Relaxed structures from a DFT study of a vacancy of Ge next to interstitial F in SiGe (F-43m)

They can include metastable forms and reference structures, such as a clean host or a free molecule. Learned potentials proposed many of the starting structures, and made any amorphous part.

A periodic cell (FGe127Si128, charge -1, net moment 2 μB), relaxed in HSE06:
256
Lattice="-11.1025 11.1025 11.1025 11.1025 -11.1025 11.1025 11.1025 11.1025 -11.1025" pbc="T T T"
Si 6.94 9.712 -6.938
Ge 11.102 8.322 -5.552
Ge 8.333 11.102 -5.558
Ge 5.552 13.875 -5.553
Ge 5.548 8.329 -5.545
Si 4.165 4.167 -4.164
Si 6.94 6.938 -4.165
Si 12.494 6.927 -4.177
Si 4.16 9.718 -4.152
Si 9.714 9.712 -4.164
Si 6.948 12.488 -4.172
Ge 2.775 2.779 -2.776
Ge 8.33 2.779 -2.781
Ge 11.101 5.547 -2.785
Ge 16.649 5.547 -2.783
Ge 5.547 5.559 -2.772
Ge 8.322 8.329 -2.773
Ge 13.876 8.321 -2.783
Ge 5.559 11.112 -2.782
Ge 2.789 13.89 -2.778
Ge 2.761 8.352 -2.747
Si 4.154 1.39 -1.379
Si 9.714 1.39 -1.389
Si 20.814 1.389 -1.391
Si 1.388 4.168 -1.387
Si 6.94 4.167 -1.39
Si 12.49 4.163 -1.393
Si 9.713 6.936 -1.393
Si 4.159 6.952 -1.383
Si 6.929 9.717 -1.385
Si 12.491 9.711 -1.391
Si 4.174 12.497 -1.395
Si 9.713 12.486 -1.385
Si 1.397 15.278 -1.398
Si 1.383 20.815 -1.385
Si 1.419 9.784 -1.334
Ge 2.771 -0.002 0.005
Ge 8.328 0.004 0.001
Ge 13.88 0.001 -0.001
Ge 5.552 2.779 0
Ge 11.102 2.778 -0.001
Ge 16.654 2.775 -0.003
Ge 2.774 5.558 0.002
Ge 8.322 5.557 0.001
Ge 13.877 5.551 -0.003
Ge 5.527 8.349 0.014
Ge 11.1 8.326 -0.003
Ge 0.011 8.354 0.012
Ge 8.32 11.104 0.003
Ge 0.153 13.843 0.043
Ge 5.556 13.893 -0.011
Ge 2.791 16.658 -0.01
Ge 0.001 19.423 0.003
Ge 2.732 11.27 0.056
Si 4.161 -1.39 1.393
Si 9.719 -1.383 1.389
Si 1.386 1.388 1.389
Si 6.938 1.39 1.39
Si 12.488 1.386 1.387
Si 18.04 1.386 1.386
Si 4.163 4.168 1.388
Si 9.712 4.166 1.387
Si 15.255 4.153 1.386
Si 1.384 6.946 1.391
Si 6.93 6.95 1.385
Si 12.488 6.938 1.386
Si 9.711 9.714 1.386
Si 4.119 9.779 1.359
Si 6.928 12.494 1.385
Si -1.327 15.222 1.361
Si 4.171 15.272 1.386
Si 1.391 18.03 1.385
F 0.717 11.845 2.002
Ge 2.716 13.813 2.591
Ge 8.333 -2.769 2.776
Ge 13.88 -2.776 2.778
Ge 0.002 -0.003 2.774
Ge 5.552 -0.001 2.778
Ge 11.104 0.002 2.779
Ge 16.654 -0.002 2.777
Ge 2.778 2.777 2.775
Ge 8.326 2.778 2.778
Ge 13.872 2.77 2.778
Ge 16.637 5.535 2.777
Ge -0.001 5.551 2.776
Ge 5.547 5.56 2.777
Ge 11.101 5.551 2.777
Ge 8.322 8.328 2.777
Ge 2.765 8.354 2.763
Ge 5.535 11.107 2.773
Ge -2.751 13.867 2.765
Ge 8.32 13.876 2.775
Ge 0.006 16.636 2.774
Ge -2.775 19.425 2.777
Ge 2.773 19.422 2.775
Si -0.195 10.914 2.958
Si 4.112 12.524 4.093
Si 1.423 15.211 4.091
Si 9.714 -4.162 4.167
Si 15.27 -4.165 4.165
Si 1.389 -1.392 4.164
Si 6.94 -1.388 4.167
Si 12.492 -1.388 4.168
Si -1.383 1.387 4.159
Si 4.166 1.389 4.166
Si 9.714 1.389 4.168
Si 15.263 1.383 4.166
Si 1.39 4.164 4.163
Si 6.937 4.169 4.165
Si 12.485 4.161 4.166
Si 18.037 4.155 4.161
Si -1.4 6.918 4.175
Si 9.712 6.94 4.164
Si 15.257 6.935 4.161
Si 4.154 6.958 4.153
Si 1.35 9.67 4.209
Si 6.932 9.723 4.156
Si -1.438 12.452 4.214
Si -4.147 15.257 4.154
Si 6.928 15.264 4.161
Si -1.379 18.033 4.156
Si 4.161 18.03 4.161
Ge 5.548 -2.781 5.549
Ge 0.003 2.774 5.55
Ge 2.779 5.556 5.547
Ge 13.874 5.552 5.55
Ge 5.55 8.331 5.547
Ge 11.102 8.334 5.545
Ge 2.766 11.117 5.522
Ge -5.548 13.882 5.548
Ge 0.013 13.868 5.523
Ge 5.525 13.864 5.526
Ge 2.761 16.625 5.525
Ge -2.772 16.653 5.547
Ge 13.877 -5.544 5.557
Ge 11.101 -2.774 5.557
Ge 2.778 -0.002 5.552
Ge 8.328 -0.001 5.557
Ge 13.875 0.001 5.559
Ge 5.557 2.775 5.556
Ge 11.103 2.773 5.559
Ge -2.784 5.536 5.56
Ge 8.329 5.548 5.557
Ge -0.022 8.287 5.591
Ge -2.82 11.08 5.595
Ge 8.322 11.102 5.55
Si 9.713 -6.934 6.942
Si 6.94 -4.162 6.941
Si 4.168 -1.389 6.941
Si 9.723 -1.379 6.949
Si 1.39 1.386 6.94
Si 6.95 1.391 6.949
Si -1.385 4.155 6.943
Si 4.166 4.166 6.938
Si 15.268 4.166 6.932
Si -4.167 6.936 6.943
Si 6.937 6.941 6.938
Si 12.488 6.949 6.93
Si 4.154 9.726 6.92
Si 9.712 9.715 6.939
Si 1.385 12.487 6.931
Si 6.928 12.494 6.927
Si -1.377 15.256 6.92
Si 4.159 15.262 6.925
Si 12.493 -4.151 6.951
Si 12.494 1.391 6.952
Si 9.717 4.16 6.95
Si 1.388 6.919 6.959
Si -1.4 9.704 6.959
Si -4.187 12.492 6.961
Ge 11.101 -5.543 8.331
Ge 8.331 -2.772 8.328
Ge -0.001 -0.001 8.327
Ge 5.559 -0.001 8.331
Ge 11.108 0.004 8.346
Ge -2.773 2.773 8.326
Ge 2.778 2.776 8.326
Ge -0.001 5.538 8.34
Ge 5.558 5.548 8.33
Ge -5.552 5.551 8.328
Ge 11.111 5.559 8.32
Ge -2.784 8.319 8.341
Ge 2.778 8.331 8.321
Ge 8.329 8.322 8.33
Ge -5.566 11.102 8.341
Ge 0 11.103 8.326
Ge 5.547 11.102 8.318
Ge 11.101 11.102 8.327
Ge 2.774 13.877 8.32
Ge 8.321 13.877 8.321
Ge 8.349 2.762 8.353
Si 6.939 -6.937 9.711
Si 4.165 -4.163 9.711
Si 9.724 -4.145 9.724
Si 6.956 -1.378 9.724
Si 4.167 1.388 9.715
Si -4.155 4.166 9.712
Si 1.39 4.156 9.723
Si 6.951 4.16 9.719
Si -6.936 6.947 9.713
Si -1.385 6.936 9.723
Si 4.166 6.941 9.712
Si 9.717 6.929 9.718
Si -4.167 9.718 9.723
Si 1.39 9.715 9.713
Si 6.936 9.714 9.709
Si 4.163 12.49 9.709
Si 9.778 1.416 9.764
Ge 11.102 -8.326 11.1
Ge 8.329 -5.547 11.099
Ge 5.554 -2.773 11.099
Ge 2.776 0 11.1
Ge 8.351 0.01 11.115
Ge -0.002 2.772 11.107
Ge 5.556 2.774 11.104
Ge 8.348 5.528 11.117
Ge -2.773 5.553 11.106
Ge 2.778 5.552 11.102
Ge -5.55 8.33 11.106
Ge 0.004 8.329 11.104
Ge 5.556 8.323 11.103
Ge 8.325 11.1 11.1
Si 9.714 -6.938 12.488
Si 6.913 -4.189 12.489
Si 4.163 -1.388 12.488
Si 9.657 -1.445 12.53
Si 1.388 1.387 12.491
Si 6.944 1.385 12.494
Si -1.39 4.162 12.495
Si 4.167 4.164 12.49
Si -4.155 6.947 12.493
Si 1.39 6.939 12.492
Si 6.949 6.931 12.487
Si 4.165 9.712 12.49
Si 9.714 9.711 12.489
Ge 8.328 -8.329 13.875
Ge 2.773 -2.774 13.875
Ge 8.278 -2.824 13.901
Ge -0.003 0.002 13.876
Ge 5.55 0 13.879
Ge 2.776 2.779 13.878
Ge 5.559 5.548 13.879
Ge -5.545 5.558 13.869
Ge -0.001 5.552 13.88
Si 1.386 -1.382 15.261
Si 6.916 -1.4 15.278
Si -1.392 1.39 15.266
Si 4.163 1.39 15.266
Si 1.388 4.167 15.269
Ge 5.535 -2.784 16.663
Ge 2.773 0.004 16.653
Ge -0.003 2.778 16.655
Ge -2.781 5.548 16.652
Si 4.154 -1.385 18.046
Si 1.385 1.39 18.042
Ge 2.772 -2.773 19.43

A periodic cell (FGe127Si128, charge -2, net moment 1 μB), relaxed in HSE06:
256
Lattice="-11.1025 11.1025 11.1025 11.1025 -11.1025 11.1025 11.1025 11.1025 -11.1025" pbc="T T T"
Si 6.943 9.709 -6.939
Si 12.495 9.707 -6.939
Ge 8.336 11.103 -5.559
Ge 5.556 13.873 -5.552
Ge 5.549 8.328 -5.546
Ge 11.104 8.322 -5.549
Si 4.166 4.165 -4.165
Si 6.943 6.935 -4.166
Si 12.499 6.942 -4.16
Si 9.716 9.711 -4.165
Si 6.948 12.481 -4.172
Si 4.166 15.259 -4.165
Si 4.165 9.71 -4.149
Ge 2.775 2.777 -2.776
Ge 8.333 2.779 -2.779
Ge 11.103 5.55 -2.782
Ge 16.652 5.546 -2.781
Ge 5.55 5.555 -2.772
Ge 8.323 8.329 -2.772
Ge 5.556 11.116 -2.779
Ge 11.101 11.102 -2.774
Ge 2.811 13.863 -2.767
Ge 8.322 13.874 -2.772
Ge 5.551 16.647 -2.771
Ge 2.774 19.426 -2.772
Si 4.151 1.389 -1.374
Si 9.717 1.387 -1.39
Si 1.39 4.169 -1.387
Si 6.942 4.165 -1.39
Si 12.493 4.161 -1.395
Si 9.714 6.935 -1.393
Si 4.165 6.952 -1.389
Si 6.926 9.713 -1.389
Si 4.15 12.436 -1.363
Si 9.708 12.484 -1.384
Si 1.428 15.279 -1.403
Si 6.929 15.254 -1.377
Si 1.474 9.77 -1.342
Ge 2.77 -0.005 0.007
Ge 8.331 0.002 0.001
Ge 0.003 2.775 -0.003
Ge 5.552 2.778 0.002
Ge 11.105 2.776 -0.001
Ge 16.655 2.772 -0.005
Ge 13.877 5.55 -0.003
Ge 2.777 5.56 0
Ge 8.323 5.557 0.003
Ge 11.098 8.327 -0.001
Ge 0.028 8.356 -0.008
Ge 5.518 8.358 0.019
Ge 8.312 11.104 0.004
Ge 0.125 13.869 0.006
Ge 5.522 13.881 -0.004
Ge 2.812 16.643 0.013
Ge 0.005 19.418 0.006
Ge 2.596 11.349 0.114
Si 4.085 9.819 1.297
Si 4.162 -1.394 1.393
Si 9.723 -1.383 1.39
Si 1.388 1.387 1.39
Si 6.939 1.388 1.39
Si 12.491 1.384 1.387
Si 18.042 1.384 1.385
Si 15.254 4.148 1.385
Si -1.385 4.163 1.386
Si 4.164 4.17 1.388
Si 9.713 4.164 1.385
Si 12.488 6.937 1.385
Si 1.387 6.951 1.388
Si 6.926 6.953 1.377
Si 9.706 9.715 1.385
Si 6.913 12.493 1.383
Si -1.32 15.226 1.382
Si 4.15 15.24 1.441
Si 1.394 18.021 1.386
Si -1.386 20.811 1.385
F 0.478 11.939 1.937
Ge 2.596 13.762 2.527
Ge 2.78 8.374 2.735
Ge 8.337 -2.77 2.774
Ge 13.882 -2.779 2.778
Ge 0.005 -0.005 2.773
Ge 5.553 -0.003 2.777
Ge 11.107 0.001 2.779
Ge 16.655 -0.003 2.777
Ge -2.772 2.772 2.771
Ge 2.779 2.776 2.776
Ge 8.327 2.778 2.778
Ge 13.873 2.767 2.779
Ge 16.634 5.528 2.777
Ge 0.005 5.552 2.773
Ge 5.548 5.565 2.775
Ge 11.099 5.551 2.777
Ge 8.313 8.332 2.776
Ge 13.877 8.326 2.773
Ge 5.497 11.117 2.759
Ge 11.097 11.105 2.771
Ge -2.748 13.86 2.774
Ge 8.312 13.873 2.772
Ge 0.028 16.629 2.797
Ge -2.771 19.423 2.778
Ge 2.777 19.415 2.777
Si -0.246 10.921 2.955
Si 4.15 6.969 4.142
Si 6.911 9.737 4.14
Si 4.085 12.58 4.058
Si 1.475 15.218 4.106
Si 9.716 -4.164 4.165
Si 6.943 -1.39 4.167
Si 12.495 -1.389 4.169
Si -1.38 1.384 4.157
Si 4.167 1.387 4.166
Si 9.716 1.389 4.168
Si 15.265 1.381 4.168
Si 1.391 4.165 4.164
Si 6.937 4.171 4.163
Si 12.485 4.16 4.166
Si 18.04 4.153 4.161
Si -1.395 6.918 4.174
Si 9.707 6.943 4.161
Si 15.256 6.931 4.163
Si 1.364 9.708 4.169
Si -1.451 12.453 4.248
Si 9.706 12.491 4.161
Si -4.144 15.256 4.155
Si 6.927 15.265 4.163
Si -1.373 18.031 4.155
Si 4.165 18.025 4.167
Ge 5.549 -2.782 5.549
Ge 2.781 5.563 5.541
Ge 5.549 8.335 5.541
Ge 11.101 8.333 5.543
Ge 2.78 11.141 5.502
Ge 8.313 11.1 5.544
Ge -5.547 13.88 5.549
Ge 0.028 13.885 5.52
Ge 5.519 13.857 5.518
Ge 2.756 16.644 5.55
Ge -2.767 16.652 5.548
Ge 11.104 -2.78 5.554
Ge 2.779 -0.004 5.552
Ge 8.331 -0.004 5.556
Ge 13.879 -0.003 5.563
Ge 0.004 2.774 5.551
Ge 5.557 2.775 5.554
Ge 11.108 2.768 5.561
Ge -2.78 5.536 5.561
Ge 8.332 5.547 5.559
Ge 13.876 5.546 5.553
Ge -0.011 8.314 5.562
Ge -2.832 11.079 5.614
Si 9.714 -6.936 6.941
Si 6.943 -4.163 6.941
Si 12.499 -4.169 6.934
Si 4.17 -1.39 6.943
Si 9.729 -1.381 6.947
Si 1.39 1.385 6.94
Si 6.951 1.39 6.946
Si -1.388 4.152 6.946
Si 4.168 4.17 6.935
Si -4.167 6.931 6.946
Si 1.387 6.933 6.944
Si 6.937 6.943 6.934
Si 12.488 6.947 6.929
Si 4.15 9.734 6.907
Si 9.707 9.715 6.934
Si 1.387 12.488 6.925
Si 6.927 12.499 6.923
Si -1.373 15.254 6.921
Si 4.165 15.265 6.924
Si 12.496 1.387 6.958
Si 9.722 4.157 6.952
Si -1.395 9.702 6.959
Si -4.195 12.492 6.972
Ge 11.103 -5.546 8.327
Ge 2.774 -2.771 8.332
Ge 8.335 -2.774 8.326
Ge 13.859 -2.776 8.335
Ge 5.561 -0.002 8.33
Ge 11.13 -0.024 8.35
Ge 2.78 2.777 8.324
Ge 0 5.546 8.33
Ge 5.564 5.546 8.33
Ge 11.12 5.552 8.324
Ge -2.78 8.316 8.34
Ge 2.781 8.335 8.313
Ge 8.332 8.317 8.33
Ge -5.571 11.099 8.348
Ge 0.005 11.104 8.324
Ge 5.548 11.101 8.312
Ge 11.1 11.099 8.325
Ge 2.777 13.876 8.316
Ge 8.323 13.873 8.32
Ge 8.355 2.753 8.352
Si 9.714 -9.714 9.712
Si 6.942 -6.939 9.712
Si 4.166 -4.163 9.711
Si 9.73 -4.147 9.725
Si 1.389 -1.385 9.719
Si 6.958 -1.381 9.723
Si 4.17 1.389 9.714
Si 1.389 4.159 9.717
Si 6.96 4.156 9.721
Si -6.937 6.939 9.72
Si -1.388 6.93 9.724
Si 4.168 6.941 9.707
Si 9.722 6.924 9.72
Si -4.165 9.715 9.723
Si 1.391 9.712 9.711
Si 6.937 9.713 9.706
Si 12.485 9.71 9.717
Si 4.164 12.488 9.706
Si 9.782 1.392 9.753
Ge 8.333 -5.55 11.097
Ge 5.555 -2.775 11.099
Ge 2.777 0.003 11.103
Ge 8.355 -0.001 11.119
Ge -0.005 2.774 11.102
Ge 5.562 2.772 11.105
Ge -2.781 5.546 11.105
Ge 8.355 5.524 11.124
Ge 2.78 5.552 11.099
Ge -5.547 8.326 11.106
Ge 0.004 8.326 11.102
Ge 5.558 8.322 11.101
Ge 2.78 11.1 11.1
Ge 8.327 11.098 11.099
Si 6.907 -4.199 12.487
Si 9.651 -1.474 12.526
Si 4.165 -1.389 12.489
Si 1.386 1.388 12.488
Si 6.95 1.381 12.495
Si -1.394 4.158 12.494
Si 4.17 4.162 12.488
Si -4.154 6.946 12.498
Si 1.39 6.936 12.491
Si 6.951 6.93 12.486
Si 4.167 9.71 12.489
Ge 8.27 -2.84 13.9
Ge 5.553 -0.004 13.88
Ge 2.777 2.773 13.873
Ge -0.002 5.548 13.877
Ge 5.561 5.546 13.878
Ge -5.546 5.553 13.862
Si 1.385 -1.383 15.259
Si 6.919 -1.404 15.28
Si 4.165 1.387 15.266
Si 1.389 4.157 15.261
Si 4.17 6.933 15.266
Ge 2.774 5.544 16.647
Ge 5.536 -2.788 16.664
Ge 2.774 0.001 16.653
Ge -0.004 2.774 16.652
Ge -2.78 5.546 16.65
Si 4.154 -1.389 18.048
Si 1.385 1.388 18.041

A periodic cell (FGe127Si128, charge -1, net moment 2 μB), relaxed in DD-r2SCAN (7.7% exact exchange):
256
Lattice="-11.0769 11.0769 11.0769 11.0769 -11.0769 11.0769 11.0769 11.0769 -11.0769" pbc="T T T"
Si 6.924 9.69 -6.922
Si 12.463 9.689 -6.923
Ge 5.535 8.31 -5.533
Ge 11.076 8.303 -5.54
Ge 8.314 11.077 -5.545
Ge 5.538 13.843 -5.54
Si 4.155 4.157 -4.154
Si 6.924 6.922 -4.155
Si 12.465 6.912 -4.166
Si 9.692 9.69 -4.155
Si 6.931 12.459 -4.162
Si 4.151 9.695 -4.142
Ge 2.768 2.772 -2.769
Ge 8.311 2.772 -2.774
Ge 5.535 5.545 -2.766
Ge 11.076 5.535 -2.778
Ge 16.611 5.535 -2.776
Ge 8.303 8.31 -2.767
Ge 13.844 8.302 -2.776
Ge 5.545 11.086 -2.776
Ge 2.781 13.856 -2.77
Ge 2.755 8.331 -2.743
Si 4.145 1.387 -1.376
Si 9.692 1.387 -1.386
Si 20.766 1.385 -1.387
Si 1.384 4.159 -1.384
Si 6.924 4.157 -1.387
Si 12.461 4.153 -1.39
Si 4.15 6.936 -1.38
Si 9.691 6.921 -1.39
Si 6.913 9.695 -1.382
Si 12.462 9.689 -1.388
Si 4.162 12.465 -1.389
Si 9.69 12.457 -1.382
Si 1.38 20.767 -1.382
Si 1.414 9.757 -1.333
Ge 2.765 -0.002 0.005
Ge 8.309 0.004 0.001
Ge 13.848 0.001 -0.001
Ge 5.539 2.772 0
Ge 11.077 2.771 -0.001
Ge 16.615 2.769 -0.003
Ge 2.767 5.545 0.002
Ge 8.304 5.543 0.001
Ge 13.845 5.538 -0.003
Ge 0.01 8.333 0.011
Ge 5.517 8.328 0.013
Ge 11.074 8.307 -0.003
Ge 8.301 11.078 0.002
Ge 2.733 11.225 0.049
Ge 0.134 13.817 0.035
Ge 5.541 13.859 -0.01
Ge 2.782 16.618 -0.009
Ge 0 19.378 0.003
Si 4.152 -1.386 1.389
Si 9.697 -1.38 1.386
Si 1.383 1.385 1.386
Si 6.922 1.387 1.387
Si 12.459 1.383 1.384
Si 17.999 1.383 1.383
Si 15.22 4.144 1.382
Si 4.154 4.158 1.384
Si 9.69 4.156 1.384
Si 1.381 6.929 1.388
Si 6.915 6.932 1.382
Si 12.459 6.922 1.383
Si 9.689 9.692 1.383
Si 4.112 9.752 1.356
Si 6.912 12.465 1.381
Si -1.328 15.19 1.359
Si 4.159 15.234 1.385
Si 1.388 17.989 1.381
F 0.722 11.827 1.988
Ge 2.717 13.788 2.605
Ge 8.314 -2.763 2.77
Ge 13.848 -2.77 2.772
Ge 0.002 -0.003 2.767
Ge 5.539 -0.001 2.771
Ge 11.078 0.002 2.772
Ge 16.615 -0.001 2.77
Ge 2.771 2.77 2.769
Ge 8.306 2.772 2.772
Ge 13.841 2.764 2.772
Ge -0.001 5.538 2.769
Ge 5.535 5.546 2.77
Ge 11.075 5.538 2.77
Ge 16.599 5.523 2.77
Ge 2.76 8.333 2.757
Ge 8.303 8.309 2.77
Ge 5.523 11.082 2.767
Ge -2.746 13.836 2.759
Ge 8.301 13.844 2.769
Ge 0.005 16.599 2.767
Ge -2.768 19.38 2.77
Ge 2.767 19.378 2.769
Si -0.187 10.896 2.944
Si -1.38 1.384 4.149
Si 4.145 6.94 4.144
Si 6.916 9.7 4.146
Si 4.106 12.494 4.088
Si -4.138 15.223 4.145
Si 1.418 15.179 4.085
Si -1.377 17.992 4.146
Si 9.692 -4.152 4.157
Si 15.235 -4.155 4.156
Si 6.924 -1.385 4.157
Si 12.463 -1.385 4.158
Si 4.156 1.385 4.156
Si 9.692 1.386 4.158
Si 15.228 1.38 4.156
Si 17.995 4.146 4.152
Si 1.386 4.155 4.154
Si 6.921 4.159 4.155
Si 12.457 4.151 4.156
Si -1.397 6.902 4.165
Si 9.689 6.924 4.154
Si 15.222 6.919 4.152
Si 1.349 9.65 4.196
Si -1.433 12.426 4.202
Si 6.913 15.229 4.152
Si 4.151 17.989 4.151
Ge 13.845 -5.532 5.544
Ge 5.535 -2.774 5.536
Ge 11.076 -2.768 5.544
Ge 2.771 -0.002 5.539
Ge 8.309 -0.001 5.544
Ge 13.844 0.001 5.546
Ge 0.003 2.768 5.537
Ge 5.543 2.769 5.543
Ge 11.077 2.767 5.546
Ge -2.778 5.524 5.547
Ge 2.772 5.543 5.535
Ge 8.309 5.536 5.544
Ge 13.842 5.538 5.537
Ge 5.537 8.312 5.534
Ge 11.076 8.315 5.532
Ge 2.761 11.091 5.511
Ge 8.303 11.076 5.537
Ge -5.535 13.849 5.535
Ge 0.013 13.837 5.511
Ge 5.514 13.832 5.515
Ge -2.765 16.615 5.534
Ge 2.754 16.589 5.514
Ge -0.021 8.27 5.576
Ge -2.812 11.056 5.58
Si 9.691 -6.918 6.925
Si 6.924 -4.152 6.925
Si 12.464 -4.142 6.934
Si 4.158 -1.386 6.925
Si 9.7 -1.376 6.932
Si 1.386 1.383 6.923
Si 6.932 1.388 6.932
Si 12.465 1.388 6.935
Si -1.383 4.146 6.927
Si 4.156 4.156 6.922
Si 9.694 4.151 6.934
Si 15.232 4.155 6.918
Si -4.158 6.919 6.927
Si 1.385 6.904 6.942
Si 6.921 6.925 6.922
Si 12.459 6.932 6.914
Si -1.396 9.681 6.943
Si 4.145 9.703 6.905
Si 9.689 9.692 6.922
Si -4.176 12.463 6.945
Si 1.381 12.459 6.915
Si 6.913 12.465 6.912
Si -1.375 15.222 6.905
Si 4.15 15.227 6.909
Ge 11.075 -5.531 8.311
Ge 8.311 -2.765 8.309
Ge -0.001 -0.001 8.307
Ge 5.545 -0.001 8.311
Ge 11.082 0.004 8.326
Ge -2.767 2.766 8.307
Ge 2.771 2.769 8.307
Ge 8.328 2.756 8.331
Ge -5.54 5.537 8.309
Ge -0.001 5.526 8.32
Ge 5.544 5.535 8.311
Ge 11.085 5.546 8.301
Ge -2.777 8.3 8.322
Ge 2.772 8.312 8.302
Ge 8.309 8.303 8.31
Ge -5.553 11.076 8.322
Ge -0.001 11.077 8.307
Ge 5.534 11.076 8.299
Ge 2.767 13.845 8.301
Ge 8.303 13.845 8.302
Si 6.923 -6.921 9.689
Si 4.155 -4.154 9.688
Si 9.701 -4.137 9.701
Si 6.938 -1.375 9.701
Si 4.157 1.385 9.692
Si 9.751 1.412 9.738
Si 1.386 4.146 9.7
Si -4.147 4.156 9.691
Si 6.934 4.15 9.696
Si 12.467 4.164 9.684
Si -6.922 6.929 9.691
Si -1.383 6.92 9.7
Si 4.156 6.925 9.689
Si 9.694 6.914 9.695
Si -4.158 9.695 9.7
Si 1.386 9.693 9.691
Si 6.92 9.692 9.687
Si 4.153 12.462 9.687
Ge 11.077 -8.307 11.075
Ge 8.31 -5.534 11.074
Ge 5.541 -2.767 11.074
Ge 2.769 0 11.074
Ge 8.331 0.01 11.088
Ge -0.002 2.766 11.081
Ge 5.543 2.768 11.079
Ge -2.767 5.539 11.08
Ge 2.771 5.54 11.077
Ge 8.326 5.518 11.09
Ge -5.538 8.31 11.08
Ge 0.003 8.31 11.078
Ge 5.542 8.304 11.077
Ge 8.306 11.075 11.074
Si 9.692 -6.922 12.46
Si 6.898 -4.178 12.46
Si 4.154 -1.385 12.46
Si 9.637 -1.439 12.499
Si 1.384 1.384 12.462
Si 6.928 1.382 12.465
Si -1.387 4.152 12.466
Si 4.157 4.154 12.461
Si -4.146 6.931 12.464
Si 1.386 6.923 12.463
Si 6.931 6.916 12.459
Si 4.155 9.69 12.461
Si 9.691 9.689 12.46
Ge 8.308 -8.309 13.843
Ge 2.767 -2.768 13.843
Ge -0.003 0.002 13.844
Ge 5.537 -0.001 13.847
Ge 2.769 2.772 13.846
Ge -5.532 5.544 13.836
Ge -0.001 5.539 13.848
Ge 5.545 5.536 13.847
Ge 8.26 -2.816 13.868
Si 1.383 -1.379 15.226
Si 6.901 -1.396 15.242
Si -1.388 1.387 15.231
Si 4.154 1.387 15.231
Si 1.385 4.157 15.234
Ge 5.523 -2.778 16.624
Ge 2.767 0.003 16.614
Ge -0.003 2.772 16.616
Ge -2.774 5.536 16.613
Si 4.145 -1.382 18.004
Si 1.382 1.387 18.001
Ge 2.765 -2.767 19.385
Ge -0.002 0 19.385
